Relaxed structures from a DFT study of these cases:
- an O vacancy with added Cl near the interface of amorphous HfO2 on amorphous In2O3
- an O vacancy near the interface of amorphous HfO2 on amorphous In2O3

They can include metastable forms and reference structures, such as a clean host or a free molecule. Learned potentials proposed many of the starting structures, and made any amorphous part.

A periodic cell (ClHf40In52O157, charge +3), relaxed in r2SCAN:
250
Lattice="11 0 0 0 11 0 0 0 26.2338" pbc="T T T"
O 7.794 3.746 0.025
O 9.574 7.142 0.212
Hf 7.733 8.133 0.173
Hf 5.809 5.372 0.341
O 5.869 9.424 0.301
In 1.887 5.657 0.371
O 0.023 4.599 0.489
O 4.052 6.306 0.491
In 9.841 0.257 0.611
O 1.081 0.881 0.567
O 7.754 0.922 0.74
O 2.751 3.682 1.011
In 4.163 8.267 1.082
O 2.723 9.719 1.065
In 5.766 0.333 1.395
In 0.802 2.92 1.442
O 3.82 1.268 1.593
O 6.816 6.98 1.606
O 8.727 9.348 1.62
In 10.78 8.284 1.784
O 9.961 1.981 1.915
O 1.597 7.221 1.884
In 7.994 2.845 2.06
O 5.648 4.561 2.163
In 2.141 0.166 2.421
O 6.165 2.004 2.649
In 4.231 3.064 2.673
O 1.121 4.809 3.034
O 0.226 10.173 3.042
O 4.386 7.545 3.142
O 8.353 4.64 3.224
O 1.452 1.965 3.34
In 7.569 9.158 3.271
O 5.736 10.202 3.272
In 6.593 5.915 3.435
In 2.595 6.37 3.46
In 10.259 5.361 3.712
O 10.161 7.506 3.767
In 10.379 1.363 3.927
O 8.342 1.889 4.097
O 3.558 4.532 4.24
O 2.722 10.449 4.441
In 6.466 0.905 4.533
O 7.156 7.593 4.485
O 4.417 2.003 4.569
In 4.369 9.016 4.661
O 10.479 3.381 4.763
In 1.607 3.609 4.76
In 0.791 9.358 4.901
O 2.312 7.836 5.017
O 7.991 10.303 4.96
In 8.378 3.583 5.418
O 6.519 5.008 5.413
In 8.927 7.54 5.601
O 10.797 0.389 5.731
In 4.945 3.663 5.768
O 9.315 5.531 5.804
In 3.288 0.875 5.904
O 1.269 5.409 5.887
O 5.155 10.664 6.135
O 6.754 2.365 6.175
O 1.839 2.385 6.503
O 4.715 7.834 6.473
O 10.418 8.778 6.493
In 2.908 6.574 6.611
In 9.053 10.503 6.673
In 6.118 6.282 7.124
O 4.3 5.057 7.235
O 7.649 7.829 7.246
O 4.247 2.241 7.344
In 10.721 5.024 7.26
O 9.57 3.095 7.376
Cl 2.221 9.867 7.418
In 0.171 1.636 7.519
In 6.02 1.275 7.784
In 5.712 9.289 7.841
O 7.427 10.711 8.079
O 1.702 5.032 8.432
O 10.198 10.987 8.42
In 3.069 3.427 8.533
O 7.338 5.162 8.62
O 2.227 6.445 8.605
O 10.353 6.724 8.584
In 0.047 8.905 8.65
O 4.633 10.924 8.979
O 5.881 7.622 9.1
In 8.183 7.155 9.2
O 1.531 1.939 9.291
In 8.597 3.37 9.304
O 6.59 2.359 9.505
O 10.529 4.111 9.639
In 2.612 0.141 9.765
O 9.362 8.851 9.846
In 0.635 5.822 10.091
In 8.546 10.792 10.058
O 4.028 3.995 10.239
In 5.997 4.47 10.162
O 1.355 9.572 10.254
O 9.285 1.755 10.603
In 5.537 0.817 10.785
O 6.587 9.989 10.837
In 0.298 2.746 11.097
O 7.826 4.242 11.226
In 5.574 7.96 11.181
O 7.821 7.237 11.27
O 3.45 7.361 11.276
O 3.573 0.938 11.402
O 1.581 4.648 11.595
O 0.316 7.101 11.608
O 5.66 5.843 11.714
In 3.599 5.36 11.997
In 9.529 8.24 11.992
In 1.886 8.496 12.023
O 8.906 10.286 12.144
O 6.632 1.256 12.445
In 8.228 2.589 12.419
O 1.018 1.641 12.768
O 10.17 3.642 12.758
In 7.57 5.765 12.821
In 3.056 2.176 13.014
O 4.386 3.688 13.138
In 0.109 5.454 13.147
O 5.764 8.659 13.173
In 7.004 10.31 13.193
O 0.133 9.013 13.339
O 9.381 6.715 13.511
O 3.096 9.07 13.583
In 10.146 10.801 13.726
O 9.215 1.623 14.015
O 7.186 3.611 14.125
O 3.905 6.089 14.158
O 1.448 4.057 14.294
O 3.641 1.016 14.609
Hf 0.105 2.631 14.602
O 6.559 6.115 14.606
O 8.774 9.348 14.703
Hf 5.322 4.359 14.84
O 0.745 6.513 14.824
Hf 4.516 8.094 14.758
In 2.227 10.466 14.825
O 6.862 0.38 15.113
O 0.472 0.56 15.158
Hf 10.433 8.028 15.268
Hf 7.902 2.271 15.6
O 9.655 3.683 15.604
Hf 2.393 5.546 15.564
O 1.186 8.898 15.741
O 6.193 8.506 15.836
O 3.537 3.881 15.924
O 3.847 9.778 16.092
Hf 4.898 0.648 16.211
O 5.871 2.65 16.215
O 9.179 6.567 16.297
O 3.34 7.216 16.351
Hf 7.105 6.88 16.487
Hf 8.033 10.115 16.517
O 9.102 0.878 16.552
O 0.86 2.461 16.594
O 5.658 5.385 16.74
O 10.03 9.441 16.931
Hf 9.374 4.758 17.28
Hf 0.051 0.792 17.435
O 1.7 5.079 17.388
Hf 2.271 8.574 17.397
O 8.014 3.26 17.451
O 6.24 10.783 17.49
O 3.627 1.21 17.622
Hf 2.532 3.147 17.663
O 7.821 8.413 17.765
O 1.495 10.455 17.898
Hf 6.22 4.011 18.021
O 0.631 7.517 18.068
O 7.633 5.636 18.247
O 4.372 3.47 18.548
O 10.578 4.485 18.784
Hf 9.928 8.657 18.838
O 8.463 10.429 18.819
O 10.04 1.616 19.039
O 1.462 1.716 18.956
Hf 6.557 9.722 19.142
O 3.166 9.103 19.193
Hf 1.183 5.863 19.345
O 5.824 7.879 19.331
Hf 2.906 0.202 19.378
O 3.118 6.32 19.522
O 2.107 3.931 19.644
O 9.035 7.232 19.893
O 4.954 10.78 19.9
Hf 0.209 2.974 20.137
O 6.114 4.493 20.08
Hf 7.136 6.432 20.194
O 10.493 9.967 20.242
Hf 8.924 0.643 20.44
Hf 4.076 3.71 20.522
Hf 4.018 7.704 20.462
O 7.194 1.844 20.596
O 0.474 7.48 20.577
O 3.653 1.746 20.793
O 7.176 10.286 21.069
O 0.264 4.949 21.173
O 1.915 10.808 21.207
O 8.416 5.17 21.275
O 9.566 2.53 21.359
Hf 5.612 0.828 21.522
O 5.47 6.687 21.457
Hf 0.847 9.14 21.688
Hf 7.443 3.532 21.841
Hf 9.893 6.563 21.812
O 1.073 2.509 22.002
O 3.187 4.761 21.979
O 7.796 7.629 21.989
O 2.785 8.131 21.987
O 5.362 2.892 22.155
O 9.331 0.166 22.389
O 10.022 8.559 22.604
O 4.266 10.947 22.722
Hf 2.472 1.106 22.813
Hf 8.066 9.587 22.88
Hf 1.312 4.479 22.991
O 0.705 6.52 23.134
O 6.448 4.833 23.188
Hf 10.234 1.841 23.297
Hf 6.432 6.858 23.326
O 6.797 0.379 23.542
O 8.21 2.845 23.541
Hf 4.442 4.427 23.613
O 6.175 8.886 23.636
O 3 2.853 23.815
O 1.187 9.102 23.77
O 0.824 0.654 23.858
O 9.292 6.297 23.877
O 4.514 6.487 23.869
Hf 2.626 7.361 23.924
O 10.775 3.707 24.038
O 2.497 5.256 24.501
Hf 5.049 10.352 24.508
Hf 10.499 7.904 24.628
O 3.168 0.459 24.841
O 8.624 9.039 24.779
O 9.361 1.195 25.038
O 3.551 8.912 24.963
Hf 7.429 1.812 25.093
O 6.887 6.604 25.34
In 9.448 4.821 25.375
O 5.04 3.853 25.483
O 1.3 7.4 25.536
Hf 1.759 10.164 25.497
O 5.506 1.113 25.614
In 3.575 2.252 25.867
O 10.89 9.528 26.209

A periodic cell (ClHf40In52O157, charge +1), relaxed in HSE06:
250
Lattice="11 0 0 0 11 0 0 0 26.2338" pbc="T T T"
O 10.882 9.507 0.016
Hf 7.733 8.119 0.232
Hf 5.632 5.488 0.344
O 9.539 7.167 0.283
O 5.79 9.446 0.317
O 0.009 4.546 0.413
In 1.821 5.664 0.508
O 3.918 6.421 0.495
In 9.841 0.244 0.626
O 1.056 0.873 0.572
O 7.75 0.852 0.732
O 2.727 3.674 1.003
O 2.709 9.712 1.08
In 4.172 8.3 1.286
In 5.742 0.348 1.407
In 0.771 2.917 1.458
O 3.799 1.287 1.603
O 6.619 7.055 1.6
O 8.676 9.345 1.675
O 9.93 1.954 1.93
In 10.758 8.309 1.871
In 7.978 2.848 2.042
O 1.534 7.198 2.029
O 5.593 4.628 2.138
In 2.115 0.174 2.425
O 6.146 2.035 2.599
In 4.215 3.114 2.66
O 1.012 4.731 2.932
O 8.301 4.663 3.147
O 0.244 10.144 3.082
O 1.386 1.95 3.332
O 4.247 7.589 3.275
O 5.699 10.252 3.302
In 6.588 5.956 3.425
In 7.55 9.272 3.357
In 10.203 5.349 3.67
In 2.407 6.436 3.732
O 10.087 7.45 3.736
In 10.317 1.417 3.963
O 8.287 1.976 4.088
O 3.464 4.564 4.187
O 7.211 7.624 4.444
O 2.752 10.551 4.442
In 6.417 1.011 4.562
O 4.44 2.158 4.567
In 1.56 3.624 4.709
O 10.434 3.401 4.805
In 4.291 9.071 4.76
In 0.826 9.525 5.007
O 7.972 10.444 4.988
O 2.287 7.985 5.236
In 8.311 3.637 5.428
O 6.431 5.137 5.401
O 1.208 5.573 5.606
In 8.959 7.534 5.609
O 10.742 0.423 5.725
O 9.252 5.515 5.718
In 4.837 3.862 5.787
In 3.33 1.018 5.892
O 6.717 2.513 6.179
O 5.199 10.931 6.176
O 1.798 2.394 6.408
O 10.409 8.824 6.471
O 4.748 8.123 6.564
In 9.035 10.482 6.717
In 2.561 6.674 6.958
In 10.716 4.998 7.109
In 6.026 6.476 7.107
O 4.203 5.357 7.185
O 7.664 7.896 7.203
O 4.234 2.471 7.356
Cl 2.221 10.289 7.43
In 0.196 1.653 7.525
O 9.623 3.13 7.454
In 5.999 1.425 7.779
In 5.722 9.447 7.908
O 1.567 4.893 8.137
O 7.429 10.825 8.102
O 10.225 0.011 8.407
O 10.138 6.519 8.454
In 2.953 3.502 8.573
O 7.278 5.194 8.604
O 1.707 7.547 8.608
In 0.203 8.94 8.667
O 4.662 0.064 9.009
In 8.229 7.145 9.12
O 5.926 7.726 9.087
O 1.52 1.998 9.317
In 8.664 3.485 9.359
O 6.609 2.428 9.526
In 0.799 5.925 9.801
O 9.449 8.859 9.759
In 2.654 0.276 9.85
O 10.494 4.238 9.926
In 8.621 10.809 10.034
In 6.01 4.506 10.133
O 4.029 4.149 10.172
O 1.344 9.835 10.408
O 9.285 1.785 10.618
In 5.618 0.889 10.791
O 6.619 10.035 10.83
In 0.326 2.805 11.119
In 5.622 7.997 11.149
O 7.866 7.296 11.207
O 7.802 4.254 11.289
O 3.522 7.404 11.277
O 3.673 1.101 11.421
O 0.384 7.12 11.447
O 1.652 4.748 11.529
O 5.701 5.89 11.688
In 9.625 8.24 11.872
In 1.924 8.527 11.923
In 3.646 5.402 11.972
O 8.955 10.257 12.112
In 8.272 2.599 12.439
O 6.706 1.24 12.466
O 1.063 1.685 12.749
In 7.618 5.85 12.738
O 10.207 3.663 12.849
In 0.195 5.488 12.98
In 3.077 2.228 13.071
O 4.432 3.718 13.124
In 7.05 10.29 13.148
O 5.778 8.67 13.162
O 0.15 8.986 13.32
O 9.457 6.736 13.423
O 3.084 9.069 13.55
In 10.156 10.762 13.72
O 9.254 1.589 14.019
O 7.191 3.476 14.182
O 3.958 6.093 14.165
O 1.533 4.017 14.254
O 3.643 1.004 14.627
Hf 0.135 2.638 14.564
O 6.684 6.004 14.575
Hf 4.496 8.098 14.723
O 8.779 9.323 14.679
Hf 5.391 4.317 14.82
O 0.775 6.455 14.753
In 2.23 10.439 14.802
O 6.884 0.329 15.125
O 0.495 0.544 15.128
Hf 10.448 7.965 15.184
Hf 2.425 5.51 15.529
Hf 7.93 2.202 15.621
O 9.681 3.603 15.658
O 1.179 8.864 15.726
O 6.185 8.418 15.803
O 3.583 3.86 15.923
O 3.845 9.756 16.072
Hf 4.917 0.618 16.209
O 5.893 2.592 16.263
O 9.197 6.502 16.27
O 3.328 7.205 16.329
Hf 7.127 6.822 16.455
Hf 8.052 10.048 16.503
O 9.14 0.793 16.565
O 0.916 2.439 16.576
O 5.693 5.341 16.712
O 10.005 9.298 16.907
Hf 9.382 4.712 17.286
Hf 0.093 0.796 17.413
O 1.744 5.057 17.376
Hf 2.263 8.549 17.379
O 8.026 3.213 17.477
O 6.248 10.714 17.482
O 3.654 1.164 17.637
Hf 2.568 3.131 17.649
O 7.788 8.356 17.764
O 1.488 10.427 17.898
Hf 6.235 3.974 18.013
O 0.658 7.483 18.107
O 7.636 5.597 18.249
O 4.395 3.434 18.563
O 10.608 4.447 18.777
Hf 9.925 8.607 18.835
O 8.48 10.361 18.818
O 1.491 1.692 18.946
O 10.075 1.562 19.038
Hf 6.566 9.669 19.134
O 3.17 9.064 19.186
Hf 2.918 0.162 19.382
Hf 1.203 5.828 19.352
O 5.825 7.842 19.381
O 2.13 3.9 19.639
O 3.127 6.296 19.562
O 9.027 7.196 19.91
O 4.966 10.719 19.924
Hf 0.235 2.934 20.135
O 6.127 4.453 20.088
Hf 7.133 6.391 20.218
O 10.496 9.906 20.254
Hf 8.948 0.582 20.434
Hf 4.09 3.658 20.532
Hf 4.013 7.686 20.498
O 7.213 1.79 20.617
O 0.467 7.43 20.611
O 3.665 1.694 20.798
O 7.196 10.233 21.063
O 0.278 4.904 21.174
O 1.923 10.751 21.217
O 9.6 2.455 21.348
O 8.421 5.124 21.291
Hf 5.638 0.765 21.544
O 5.463 6.654 21.489
Hf 0.839 9.091 21.724
Hf 7.435 3.488 21.849
Hf 9.898 6.52 21.836
O 1.101 2.466 21.993
O 3.2 4.708 21.984
O 7.794 7.569 22.02
O 2.768 8.082 22.027
O 5.373 2.842 22.154
O 9.334 0.102 22.383
O 10.009 8.501 22.636
O 4.267 10.926 22.741
Hf 2.493 1.073 22.811
Hf 8.051 9.542 22.894
Hf 1.327 4.441 23.001
O 6.442 4.792 23.192
O 0.697 6.465 23.152
Hf 10.244 1.77 23.283
Hf 6.427 6.82 23.364
O 6.791 0.318 23.528
O 8.22 2.774 23.523
Hf 4.432 4.395 23.631
O 6.152 8.848 23.637
O 0.841 0.591 23.833
O 3.007 2.82 23.823
O 1.139 9.033 23.817
O 9.297 6.241 23.919
O 4.519 6.444 23.931
O 10.777 3.633 23.997
Hf 2.599 7.313 23.988
O 2.491 5.218 24.506
Hf 5.026 10.308 24.545
Hf 10.47 7.86 24.684
O 8.587 8.988 24.797
O 3.162 0.452 24.867
O 3.499 8.923 24.926
O 9.378 1.117 25.02
Hf 7.45 1.753 25.107
In 9.445 4.695 25.315
O 6.88 6.579 25.376
O 5.004 3.882 25.519
Hf 1.751 10.148 25.509
O 5.507 1.11 25.602
O 1.26 7.332 25.586
In 3.571 2.246 25.884
O 7.879 3.591 26.21
